Relaxed point defects in Mo4N3 (Imm2)

Each is one defect in a periodic cell, named by the atoms that it adds and removes. Nearby atoms may have rearranged, and its site needn't be the most stable one. Unless it was free, the lattice is the bulk crystal's, which may come from another functional.

One interstitial Be atom (BeMo40N30), relaxed in r2SCAN with the lattice free:
71
Lattice="14.3492 0 0 0 7.1214 -7.5064 -7.1746 -3.5609 11.2595" pbc="T T T"
N 0.001 5.011 -4.615
N 2.91 5.011 -4.64
N 5.748 4.976 -4.611
N 8.602 4.976 -4.611
N 11.441 5.011 -4.64
Mo 1.65 3.552 -3.667
Mo 7.175 3.561 -3.746
Mo 12.7 3.552 -3.667
Mo 4.291 3.541 -1.132
Mo 10.059 3.541 -1.132
Mo -1.435 3.555 -1.116
Mo 1.436 3.555 -1.116
Mo 7.175 3.553 -1.131
N 1.436 1.428 -0.853
N 7.175 1.42 -0.851
N 12.915 1.428 -0.853
N 4.316 1.42 -0.848
N 10.034 1.42 -0.848
Mo 2.865 0.017 -0.008
Mo 11.485 0.017 -0.008
N -2.866 3.554 0.475
N 0.001 3.559 0.473
N 2.867 3.554 0.475
N 5.745 3.558 0.46
N 8.605 3.558 0.46
Mo -1.426 2.108 1.296
Mo 1.428 2.108 1.296
Mo 4.305 2.111 1.292
Mo 7.175 2.113 1.285
Mo 10.045 2.111 1.292
Mo 0.001 0 2.625
Mo 2.88 0.014 2.605
Mo 5.733 -0.002 2.623
Mo 8.617 -0.002 2.623
Mo 11.47 0.014 2.605
N -2.862 2.141 2.891
N 0.001 2.139 2.906
N 2.863 2.141 2.891
N 5.739 2.141 2.895
N 8.611 2.141 2.895
Mo 7.175 3.551 3.75
Mo -1.439 3.559 3.75
Mo 1.44 3.559 3.75
N -1.433 -0.006 4.213
N 1.434 -0.006 4.213
N 4.277 0 4.202
N 7.175 -0.004 4.217
N 10.073 0 4.202
Mo -2.865 -1.469 5.033
Mo 2.867 -1.469 5.033
Mo 5.659 -1.517 5.015
Mo 8.692 -1.517 5.015
Mo -2.858 1.45 5.034
Mo 0.001 1.445 5.041
Mo 2.859 1.45 5.034
Mo -5.656 1.511 5.012
Mo 5.657 1.511 5.012
Mo 0.001 -1.455 5.054
Be 7.175 -0.004 5.904
N -4.269 -1.469 6.63
N 4.27 -1.469 6.63
N 7.175 -1.457 6.653
N -1.427 -1.439 6.655
N 1.428 -1.439 6.655
Mo -2.876 -0.022 7.482
Mo 2.878 -0.022 7.482
Mo -4.296 -2.108 8.8
Mo -1.43 -2.117 8.804
Mo 1.431 -2.117 8.804
Mo 4.297 -2.108 8.8
Mo 7.175 -2.122 8.804
